Relaxed point defects in In3AlS5Se (P31)

Each is one defect in a periodic cell, named by the atoms that it adds and removes. Nearby atoms may have rearranged, and its site needn't be the most stable one. Unless it was free, the lattice is the bulk crystal's, which may come from another functional.

Zn in place of one Al atom (Al8In27S45Se9Zn, charge -1), relaxed in r2SCAN:
90
Lattice="10.4385 6.0267 0 0 12.0533 0 0 0 18.3921" pbc="T T T"
In 2.308 12.125 0.021
In 9.247 12.139 0.001
S 9.492 8.162 2.192
S 6.073 14.163 2.244
S 2.593 8.163 2.251
S 5.67 6.062 2.477
S 2.239 12.012 2.466
S 9.164 12.098 2.488
In 1.316 6 2.588
In 8.247 6.052 2.552
In 4.747 12.02 2.554
Se 2.696 3.845 2.84
Se 6.157 9.826 2.819
Se 9.605 15.871 2.816
Zn 1.178 1.947 3.079
Al 4.664 7.996 3.112
Al 8.14 14.022 3.118
S 0.985 6.119 5.248
S 7.969 6.153 5.228
S 4.49 12.14 5.235
S 4.659 7.872 5.41
S 8.141 13.913 5.417
S 1.227 1.813 5.462
In 2.365 4.037 5.549
In 5.861 10.098 5.614
In 9.323 16.155 5.599
S 1.327 10.216 6.044
S 4.807 4.198 6.071
In 2.289 7.956 6.135
In 9.331 7.976 6.13
S 8.294 10.217 6.054
In 5.771 13.997 6.14
S 2.07 4.209 8.398
S 5.561 10.226 8.388
S 9.028 16.264 8.376
S 2.379 7.919 8.635
S 9.33 7.912 8.644
S 5.861 13.933 8.64
In 4.562 4.121 8.704
In 1.093 10.156 8.693
In 8.066 10.15 8.702
Se 5.807 6.42 8.972
Se 2.341 12.448 8.967
Se 9.303 12.453 8.968
Al 1.207 6.074 9.265
Al 8.149 6.079 9.255
Al 4.681 12.096 9.258
S 1.169 9.859 11.343
S 4.656 3.832 11.36
S 8.139 9.858 11.357
S 1.307 6.132 11.563
S 8.256 6.119 11.553
S 4.783 12.146 11.555
In 5.731 6.048 11.763
In 2.254 12.072 11.757
In 9.22 12.072 11.758
S 0.915 2.069 12.181
S 4.4 8.104 12.174
S 7.878 14.12 12.168
In 2.399 4.022 12.258
In 5.891 10.052 12.265
In 9.36 16.075 12.256
S 5.754 5.729 14.506
S 2.283 11.741 14.483
S 9.238 11.755 14.498
S 2.391 4.117 14.749
S 9.36 16.173 14.746
In 4.566 7.934 14.842
S 5.881 10.153 14.754
In 8.041 13.955 14.839
In 1.079 1.885 14.854
Se 1.962 7.857 15.075
Se 8.914 7.859 15.101
Se 5.436 13.898 15.071
Al 4.57 4.032 15.386
Al 1.105 10.051 15.379
Al 8.066 10.054 15.391
S 1.321 2.092 17.462
S 4.783 8.146 17.476
S 8.276 14.177 17.471
S 4.467 4.102 17.68
S 1.006 10.136 17.665
S 7.973 10.144 17.674
In 2.328 7.995 17.905
In 5.822 14.019 17.897
In 9.306 7.981 17.968
S 8.175 5.771 18.249
S 4.748 11.824 18.244
S 1.24 5.806 18.279
In 5.758 6.102 18.379

Zn in place of one Al atom (Al8In27S45Se9Zn, charge +1), loosely relaxed in r2SCAN:
90
Lattice="10.4385 6.0267 0 0 12.0533 0 0 0 18.3921" pbc="T T T"
S 4.51 11.86 0.168
S 9.892 7.731 2.089
S 2.671 8.301 2.24
S 6.202 14.158 2.235
S 1.087 12.438 2.267
S 5.631 5.983 2.469
S 9.232 12.033 2.489
In 8.154 5.864 2.588
In 1.386 6.131 2.624
In 5.337 11.882 2.578
Se 6.453 9.585 2.831
Se 9.661 15.807 2.847
Se 2.874 4.04 2.936
Al 4.714 7.966 3.108
Al 8.242 13.964 3.15
Zn 1.32 2.391 3.43
S 4.504 12.038 4.988
S 8.012 6.181 5.206
S 0.964 6.223 5.265
S 4.652 7.863 5.4
S 8.113 13.876 5.436
S 1.308 1.958 5.645
In 5.897 10.024 5.705
In 9.285 16.128 5.677
In 2.407 4.234 5.75
S 4.878 4.219 6.082
S 8.329 10.228 6.074
S 1.293 10.288 6.053
In 5.697 13.968 6.05
In 9.354 7.983 6.199
In 2.286 8.052 6.154
S 2.132 4.27 8.44
S 5.566 10.207 8.36
S 8.992 16.255 8.389
S 5.827 13.868 8.547
S 2.398 7.974 8.643
In 4.645 4.108 8.732
S 9.346 7.914 8.684
In 1.059 10.166 8.724
In 8.087 10.165 8.737
Se 2.319 12.445 8.948
Se 5.806 6.439 8.979
Se 9.319 12.468 8.982
Al 4.648 12.066 9.241
Al 1.23 6.136 9.293
Al 8.138 6.087 9.27
S 4.707 3.795 11.368
S 1.144 9.854 11.356
S 8.126 9.87 11.369
S 4.769 12.13 11.528
S 8.261 6.118 11.564
S 1.32 6.16 11.585
In 2.241 12.064 11.733
In 5.746 6.028 11.776
In 9.225 12.082 11.765
S 0.921 2.094 12.082
In 2.428 4.037 12.204
S 4.403 8.074 12.19
S 7.845 14.107 12.189
In 5.868 10.045 12.27
In 9.331 16.06 12.268
S 5.747 5.678 14.536
S 9.25 11.743 14.512
S 2.245 11.755 14.462
In 1.042 1.904 14.697
S 2.384 4.107 14.702
In 4.562 7.898 14.829
S 5.822 10.168 14.764
In 8.038 13.929 14.841
S 9.326 16.163 14.763
Se 8.835 7.873 14.899
Se 1.955 7.85 15.095
Se 5.418 13.818 15.141
Al 1.079 10.048 15.349
Al 8.009 10.079 15.344
Al 4.54 3.984 15.386
S 1.188 2.173 17.32
S 4.823 8.135 17.472
S 8.261 14.084 17.486
In 9.173 7.85 17.563
S 0.982 10.142 17.646
S 4.424 4.037 17.693
S 7.981 10.086 17.656
In 2.362 8.03 17.867
In 5.799 13.966 17.875
S 8.14 5.725 18.27
S 1.319 5.832 18.348
In 5.701 6.049 18.353
In 9.319 12.069 18.371
In 2.09 12.234 18.354

Zn in place of one Al atom (Al8In27S45Se9Zn, charge +3), loosely relaxed in r2SCAN:
90
Lattice="10.4385 6.0267 0 0 12.0533 0 0 0 18.3921" pbc="T T T"
In 9.384 12.028 0.011
S 1.418 5.764 0.079
S 4.55 11.822 0.07
S 9.954 7.751 2.161
S 6.231 14.091 2.183
S 2.733 8.309 2.286
S 1.137 12.435 2.313
S 5.688 5.988 2.417
In 5.355 11.796 2.444
S 9.296 12.007 2.529
In 8.219 5.85 2.557
In 1.442 6.185 2.665
Se 6.542 9.561 2.84
Se 3.146 3.895 2.913
Se 9.703 15.775 2.883
Al 4.793 7.949 3.112
Al 8.262 13.941 3.125
Zn 1.571 2.219 3.565
S 4.358 11.982 4.789
S 4.149 4.14 4.929
S 7.922 6.093 5.182
S 0.96 6.239 5.254
S 4.708 7.86 5.406
S 7.914 13.919 5.395
In 5.896 10.086 5.626
In 5.446 14.049 5.63
S 1.204 1.948 5.747
In 9.265 16.092 5.696
S 8.339 10.242 6.063
S 1.28 10.254 6.07
In 9.167 7.928 6.17
In 2.359 8.064 6.171
In 1.939 4.228 6.254
S 5.542 10.326 8.242
S 5.526 14.042 8.168
S 8.978 16.199 8.388
S 9.233 7.885 8.644
S 2.164 4.266 8.691
S 2.436 7.982 8.662
In 1.042 10.163 8.741
In 8.057 10.194 8.724
Se 5.762 6.355 8.84
Se 2.214 12.489 8.937
Se 9.338 12.484 8.978
In 4.666 4.1 9.143
Al 4.545 12.141 9.112
Al 8.084 6.022 9.245
Al 1.221 6.232 9.401
S 8.114 9.882 11.33
S 1.185 9.88 11.365
S 4.785 12.187 11.397
S 8.264 6.105 11.533
S 4.747 3.795 11.616
S 1.317 6.228 11.669
In 2.259 12.108 11.731
In 9.211 12.079 11.799
In 5.824 6.042 12.005
S 0.946 2.135 12.126
S 4.438 8.071 12.188
In 5.858 10.095 12.234
S 7.873 14.13 12.196
In 2.396 4.105 12.341
In 9.378 16.066 12.292
S 9.282 11.742 14.509
S 2.281 11.755 14.477
S 5.783 5.731 14.649
In 1.071 1.895 14.745
S 5.845 10.21 14.735
S 2.387 4.131 14.814
S 9.358 16.175 14.782
Se 8.863 7.876 14.92
In 4.576 7.968 14.863
In 8.09 13.938 14.855
Se 1.977 7.837 15.149
Se 5.463 13.85 15.124
Al 8.034 10.084 15.344
Al 4.561 3.995 15.433
Al 1.109 10.053 15.384
S 1.23 2.165 17.374
S 4.876 8.169 17.506
S 8.346 14.051 17.502
In 9.214 7.86 17.586
S 4.493 4.025 17.736
S 1.009 10.106 17.691
S 8.012 10.087 17.667
In 5.87 13.941 17.827
In 2.421 8.005 17.893
S 8.222 5.71 18.271
In 5.787 6.059 18.294
In 2.122 12.2 18.359

Zn in place of one Al atom (Al8In27S45Se9Zn, charge -3), relaxed in r2SCAN:
90
Lattice="10.4385 6.0267 0 0 12.0533 0 0 0 18.3921" pbc="T T T"
S 9.469 8.184 2.172
S 5.633 6.115 2.28
S 2.533 8.212 2.296
S 6.071 14.146 2.258
S 2.215 12.05 2.437
In 8.17 6.075 2.481
In 4.721 12.023 2.541
S 9.161 12.109 2.475
In 1.318 6.012 2.597
Se 6.125 9.839 2.804
Se 9.566 15.895 2.786
Se 2.684 3.856 2.876
Al 4.647 7.984 3.043
Zn 1.142 1.974 3.076
Al 8.138 14.026 3.116
S 0.953 6.129 5.231
S 7.928 6.157 5.157
S 4.453 12.138 5.21
S 1.167 1.825 5.444
S 4.655 7.842 5.355
S 8.153 13.926 5.399
In 2.336 4.043 5.593
In 5.812 10.086 5.604
In 9.328 16.186 5.578
S 1.347 10.222 5.996
S 8.244 10.253 6.007
S 4.792 4.165 6.089
In 2.284 7.958 6.09
In 9.257 8.003 6.071
In 5.772 13.975 6.11
S 2.039 4.226 8.302
S 9.072 16.273 8.298
S 5.512 10.192 8.356
S 2.375 7.899 8.584
S 9.281 7.935 8.558
S 5.929 13.858 8.573
In 8.016 10.141 8.686
In 1.122 10.155 8.692
In 4.565 4.086 8.756
Se 9.278 12.441 8.924
Se 2.341 12.462 8.942
Se 5.84 6.324 9.107
Al 1.18 6.063 9.209
Al 4.689 12.097 9.247
Al 8.179 6.056 9.277
S 4.399 3.271 11.128
S 1.32 9.795 11.332
S 8.104 9.886 11.338
S 8.694 6.188 11.441
S 1.289 6.088 11.505
S 4.786 12.065 11.535
In 2.254 12.093 11.725
In 9.2 12.08 11.731
S 7.917 14.166 12.124
S 0.857 2.042 12.216
In 2.397 3.963 12.167
In 5.98 5.564 12.179
In 9.472 16.086 12.173
In 5.837 9.958 12.294
S 4.506 7.973 12.398
S 2.275 11.763 14.515
S 9.255 11.829 14.501
S 2.398 4.157 14.694
S 9.362 16.213 14.69
In 1.076 1.923 14.827
S 5.902 10.291 14.789
In 8.033 14.025 14.795
In 4.57 8.059 14.946
Se 1.942 7.896 15.145
Se 8.9 7.938 15.091
Se 5.436 14.002 15.075
S 5.794 5.854 15.355
Al 1.077 10.084 15.396
Al 8.065 10.14 15.39
Al 4.477 4.073 15.598
S 1.306 2.141 17.445
S 8.257 14.216 17.465
S 4.727 8.371 17.616
S 0.943 10.206 17.684
S 7.983 10.199 17.677
S 4.323 3.999 17.881
In 9.292 8.016 17.942
In 2.301 8.082 17.946
In 5.804 14.029 17.896
In 5.745 6.127 18.03
S 8.203 5.803 18.237
S 4.731 11.836 18.23
S 1.242 5.86 18.297
In 2.296 12.174 18.382
In 9.25 12.191 18.385

Zn in place of one Al atom (Al8In27S45Se9Zn, charge -2, atomic moments summing to 0.6 μB), relaxed in r2SCAN:
90
Lattice="10.4385 6.0267 0 0 12.0533 0 0 0 18.3921" pbc="T T T"
In 2.289 12.152 0.014
In 9.248 12.177 0
S 9.471 8.158 2.179
S 5.649 6.101 2.271
S 2.548 8.186 2.279
S 6.064 14.149 2.256
In 8.172 6.055 2.487
S 2.217 12.027 2.458
In 4.725 12.021 2.55
S 9.163 12.106 2.485
In 1.318 5.995 2.6
Se 6.135 9.835 2.803
Se 9.566 15.882 2.786
Se 2.694 3.842 2.87
Al 4.661 7.97 3.037
Zn 1.154 1.96 3.08
Al 8.128 14.019 3.122
S 7.933 6.148 5.182
S 4.472 12.137 5.228
S 0.96 6.108 5.259
S 4.663 7.839 5.352
S 8.145 13.918 5.413
S 1.19 1.811 5.456
In 2.347 4.029 5.585
In 5.832 10.08 5.583
In 9.326 16.17 5.568
S 1.338 10.202 6.006
S 8.259 10.225 6.029
S 4.789 4.18 6.106
In 2.297 7.941 6.102
In 9.281 7.98 6.087
In 5.768 13.989 6.134
S 9.065 16.262 8.331
S 2.072 4.196 8.398
S 5.53 10.206 8.373
S 2.389 7.889 8.603
S 9.324 7.929 8.592
S 5.876 13.903 8.624
In 1.121 10.136 8.677
In 8.033 10.137 8.692
In 4.575 4.104 8.774
Se 2.336 12.442 8.945
Se 9.297 12.429 8.949
Se 5.857 6.384 9.02
Al 1.201 6.059 9.256
Al 8.203 6.067 9.259
Al 4.676 12.087 9.252
S 4.607 3.676 11.348
S 1.26 9.809 11.327
S 8.098 9.878 11.352
S 8.519 6.148 11.498
S 4.772 12.149 11.543
S 1.293 6.111 11.552
In 2.246 12.07 11.745
In 9.205 12.075 11.75
In 5.864 5.964 11.876
S 7.893 14.146 12.139
S 0.887 2.054 12.173
In 2.398 3.988 12.222
In 9.437 16.06 12.213
S 4.41 8.091 12.298
In 5.846 10.048 12.297
S 2.263 11.754 14.493
S 9.237 11.806 14.5
S 2.357 4.141 14.732
S 9.356 16.194 14.714
In 1.057 1.905 14.829
S 5.881 10.243 14.788
In 8.02 14.002 14.816
In 4.552 8.019 14.916
S 5.776 5.806 15.074
Se 1.939 7.876 15.113
Se 8.894 7.916 15.078
Se 5.42 13.959 15.08
Al 1.084 10.066 15.393
Al 8.06 10.111 15.393
Al 4.476 4.052 15.537
S 1.309 2.115 17.446
S 8.25 14.201 17.47
S 4.758 8.291 17.558
S 0.973 10.169 17.678
S 7.977 10.181 17.678
S 4.352 4.031 17.824
In 2.32 8.038 17.939
In 5.797 14.016 17.901
In 5.787 6.092 18.021
In 9.3 8.013 17.958
S 8.222 5.783 18.202
S 4.727 11.823 18.24
S 1.238 5.835 18.292

Zn in place of one Al atom (Al8In27S45Se9Zn, atomic moments summing to 0.7 μB), loosely relaxed in r2SCAN:
90
Lattice="10.4385 6.0267 0 0 12.0533 0 0 0 18.3921" pbc="T T T"
In 9.241 12.109 0.001
S 9.482 8.155 2.174
S 6.071 14.158 2.231
S 2.593 8.167 2.263
S 2.254 11.948 2.436
S 5.632 6.021 2.478
In 8.237 6.024 2.525
In 4.776 11.996 2.532
S 9.142 12.08 2.497
In 1.274 6.054 2.599
Se 6.17 9.795 2.82
Se 9.609 15.859 2.817
Zn 1.159 1.829 2.974
Se 2.618 3.815 2.981
Al 4.663 7.976 3.121
Al 8.132 14.02 3.121
S 7.993 6.188 5.191
S 4.493 12.142 5.203
S 0.993 6.151 5.259
S 1.272 1.963 5.366
S 4.663 7.869 5.419
S 8.135 13.922 5.418
In 5.866 10.101 5.609
In 9.311 16.164 5.604
In 2.389 4.167 5.835
S 1.317 10.274 6.036
S 8.305 10.261 6.038
S 4.85 4.223 6.096
In 2.296 8.028 6.119
In 9.325 8.027 6.082
In 5.764 13.99 6.141
S 5.561 10.227 8.363
S 9.016 16.275 8.359
S 2.106 4.217 8.467
S 2.372 7.946 8.617
S 9.356 7.925 8.595
S 5.873 13.922 8.637
In 1.08 10.181 8.696
In 8.065 10.158 8.695
In 4.637 4.126 8.757
Se 2.337 12.469 8.948
Se 5.816 6.45 8.981
Se 9.303 12.459 8.96
Al 8.159 6.1 9.24
Al 4.673 12.091 9.247
Al 1.201 6.115 9.276
S 1.169 9.867 11.332
S 8.132 9.854 11.339
S 4.676 3.833 11.387
S 8.273 6.131 11.54
S 4.773 12.133 11.54
S 1.306 6.135 11.566
In 5.751 6.054 11.784
In 2.253 12.072 11.773
In 9.215 12.066 11.759
S 0.922 2.075 12.175
S 4.394 8.092 12.181
S 7.875 14.119 12.161
In 9.356 16.074 12.248
In 2.407 4.027 12.268
In 5.884 10.041 12.263
S 5.755 5.723 14.531
S 2.277 11.732 14.491
S 9.234 11.742 14.492
S 9.35 16.169 14.739
In 1.078 1.883 14.848
S 2.385 4.115 14.758
In 4.559 7.925 14.847
S 5.875 10.145 14.753
In 8.045 13.946 14.828
Se 1.951 7.836 15.083
Se 8.913 7.847 15.093
Se 5.439 13.89 15.074
Al 4.563 4.023 15.393
Al 1.092 10.036 15.373
Al 8.059 10.045 15.386
S 1.32 2.071 17.468
S 4.77 8.143 17.489
S 8.292 14.156 17.47
S 4.46 4.076 17.694
S 0.989 10.114 17.663
S 7.964 10.124 17.674
In 2.316 7.973 17.888
In 9.296 7.959 17.93
In 5.835 13.998 17.875
S 4.764 11.8 18.24
S 1.248 5.773 18.333
S 8.157 5.756 18.255
In 5.737 6.091 18.372
In 2.322 12.088 18.368

Zn in place of one Al atom (Al8In27S45Se9Zn, charge +2, atomic moments summing to 0.6 μB), loosely relaxed in r2SCAN:
90
Lattice="10.4385 6.0267 0 0 12.0533 0 0 0 18.3921" pbc="T T T"
In 2.078 12.233 0.012
S 4.504 11.852 0.126
S 9.897 7.768 2.159
S 6.229 14.103 2.191
S 2.688 8.273 2.272
S 1.084 12.467 2.333
S 5.656 5.981 2.43
In 5.334 11.832 2.517
S 9.295 12.021 2.5
Se 2.987 3.937 2.65
In 8.178 5.86 2.568
In 1.45 6.087 2.615
Se 6.491 9.565 2.825
Se 9.676 15.792 2.859
Al 4.749 7.946 3.108
Al 8.259 13.94 3.137
Zn 1.497 2.36 3.497
S 4.422 11.999 4.894
S 4.437 4.135 5.243
S 7.947 6.109 5.201
S 0.981 6.146 5.263
S 4.684 7.849 5.403
S 7.985 13.884 5.414
S 1.238 1.955 5.689
In 5.885 10.052 5.654
In 9.265 16.083 5.677
In 5.516 14.065 5.8
In 2.315 8.004 6.14
S 1.281 10.221 6.056
S 8.322 10.226 6.067
In 2.167 4.188 6.191
In 9.238 7.941 6.159
S 5.558 10.26 8.308
S 5.674 13.957 8.332
S 9.002 16.194 8.394
S 2.441 7.948 8.642
S 9.271 7.874 8.645
S 2.184 4.216 8.684
In 1.07 10.138 8.72
In 8.077 10.166 8.726
Se 5.779 6.315 8.908
Se 2.266 12.454 8.932
Se 9.359 12.453 8.977
In 4.674 4.03 9.119
Al 4.594 12.094 9.17
Al 8.124 6.016 9.255
Al 1.249 6.182 9.38
S 8.132 9.879 11.348
S 1.187 9.872 11.357
S 8.284 6.114 11.543
S 4.784 12.174 11.453
S 4.757 3.784 11.615
S 1.336 6.22 11.654
In 2.253 12.101 11.736
In 9.229 12.083 11.784
In 5.811 6.056 11.909
S 0.946 2.136 12.113
S 4.438 8.088 12.171
In 5.877 10.089 12.249
S 7.872 14.125 12.177
In 2.41 4.095 12.319
In 9.377 16.062 12.278
S 2.26 11.776 14.467
S 9.261 11.764 14.505
S 5.769 5.735 14.601
In 1.051 1.915 14.745
S 5.838 10.212 14.743
S 2.375 4.141 14.792
In 4.569 7.962 14.846
In 8.055 13.954 14.846
S 9.343 16.188 14.764
Se 8.849 7.892 14.926
Se 1.971 7.88 15.102
Se 5.431 13.851 15.12
Al 8.025 10.099 15.349
Al 4.555 4.01 15.406
Al 1.093 10.075 15.373
S 1.207 2.187 17.371
S 4.842 8.176 17.486
S 8.284 14.093 17.484
In 9.193 7.894 17.609
S 4.471 4.055 17.701
S 0.985 10.141 17.673
S 7.986 10.119 17.663
In 2.384 8.038 17.881
In 5.817 13.959 17.854
S 8.189 5.741 18.262
S 1.355 5.821 18.338
In 5.753 6.079 18.315
In 9.35 12.084 18.378
